Relaxed structures: In0.8125Ga0.1875As/In0.4375Al0.1875Ga0.375As0.6875Sb0.3125 on InP(001)

Each layer is strained to the substrate's lattice, and an alloy is one quasirandom cell.

Bulk In0.4375Al0.1875Ga0.375As0.6875Sb0.3125, strained in its (001) plane (3 Al, 11 As, 6 Ga, 7 In and 5 Sb atoms), relaxed in r2SCAN+rVV10:
32
Lattice="8.3226 0 0 0 8.3226 0 0 0 12.1586" pbc="T T T"
Ga 4.045 8.312 0.702
In 4.104 4.189 0.799
Al 0.165 8.282 0.898
In 0.038 4.215 1.015
Sb 6.192 8.23 2.213
As 2.17 0.009 2.343
As 6.172 4.241 2.431
As 2.147 4.138 2.532
Al 2.207 6.259 3.746
Al 2.13 2.051 3.84
In 6.217 2.095 3.936
Ga 6.089 6.209 3.855
Sb 0.012 6.304 5.2
As 0.151 2.012 5.315
As 4.108 6.222 5.306
As 4.028 2.093 5.398
Ga 4.06 8.295 6.676
Ga 0.145 0.048 6.769
Ga 4.109 4.182 6.775
In 0.033 4.115 6.892
Sb 6.229 0.021 8.117
As 6.093 4.146 8.246
As 2.14 8.237 8.218
As 2.222 4.256 8.34
Ga 2.191 6.274 9.738
In 2.17 2.057 9.76
In 6.104 2.115 9.885
In 6.136 6.211 9.853
Sb 0.137 6.291 11.355
As 4.019 6.326 11.386
Sb 0.016 2.04 11.492
As 4.091 2.014 11.506

A superlattice of the two layers (6 Al, 41 As, 13 Ga, 29 In and 7 Sb atoms), relaxed in r2SCAN:
96
Lattice="8.3226 0 0 0 8.3226 0 0 0 36.6366" pbc="T T T"
Ga 4.144 4.187 0.718
In 4.169 8.292 0.737
In 8.297 0.037 0.842
In 0.005 4.124 0.764
As 2.187 4.168 2.201
As 6.129 4.236 2.23
As 2.11 0 2.328
As 6.191 8.234 2.399
In 2.141 2.124 3.827
In 6.18 2.122 3.816
In 2.107 6.204 3.831
Ga 6.191 6.188 3.789
As 8.206 6.221 5.229
As 8.32 2.085 5.312
As 4.256 6.141 5.35
As 4.164 2.178 5.468
Ga 4.182 4.185 6.868
In 8.305 4.175 6.858
In 4.178 8.293 6.878
In 8.298 8.296 6.861
As 2.181 4.179 8.311
As 6.143 4.164 8.339
As 2.086 8.312 8.441
As 6.232 8.321 8.47
In 2.129 2.131 9.976
In 6.202 2.127 9.976
In 2.128 6.197 9.977
In 6.199 6.197 9.977
As 8.313 2.113 11.502
As 8.321 6.208 11.478
As 4.184 2.194 11.644
As 4.168 6.136 11.627
In 8.298 8.305 13.024
Ga 4.196 4.179 13.127
In 8.29 4.178 13.105
In 4.183 8.315 13.085
As 2.172 4.156 14.524
As 2.059 0.011 14.574
As 6.158 4.255 14.676
As 6.261 8.226 14.673
In 2.078 2.096 16.126
In 2.091 6.231 16.1
In 6.251 2.06 16.16
Ga 6.23 6.265 16.163
As 4.224 6.317 17.626
As 8.262 6.299 17.612
As 0.021 2.025 17.744
As 4.147 2.008 17.7
Al 0.114 8.286 19.082
Ga 4.089 8.316 19.07
In 4.179 4.172 19.174
In 8.316 4.205 19.219
As 2.115 8.311 20.584
Sb 6.231 8.26 20.556
As 2.105 4.141 20.768
As 6.226 4.22 20.789
Al 2.187 6.252 22.016
Al 2.106 2.047 22.099
Ga 6.118 6.216 22.166
In 6.245 2.091 22.297
Sb 0.028 6.303 23.525
As 4.102 6.222 23.581
As 0.18 2.015 23.65
As 4.007 2.094 23.68
Ga 4.052 8.295 24.969
Ga 0.158 0.045 25.093
Ga 4.101 4.183 25.074
In 0.039 4.118 25.222
Sb 6.225 0.018 26.423
As 2.151 8.236 26.537
As 6.085 4.145 26.564
As 2.228 4.258 26.666
In 2.164 2.053 28.085
Ga 2.194 6.278 28.063
In 6.1 2.108 28.208
In 6.132 6.214 28.179
Sb 0.143 6.304 29.687
As 4.013 6.332 29.718
Sb 0.015 2.033 29.828
As 4.085 2.007 29.834
Ga 4.04 8.314 31.209
In 4.082 4.188 31.279
Al 0.172 8.283 31.412
In 0.06 4.219 31.498
Sb 6.187 8.221 32.718
As 2.176 0.018 32.88
As 6.168 4.248 32.868
As 2.148 4.135 33.052
Ga 6.076 6.175 34.335
Al 2.214 6.258 34.281
Al 2.133 2.06 34.406
In 6.211 2.126 34.386
Sb 8.308 6.271 35.686
As 0.094 2.054 35.811
As 4.13 6.156 35.829
As 4.086 2.164 35.927
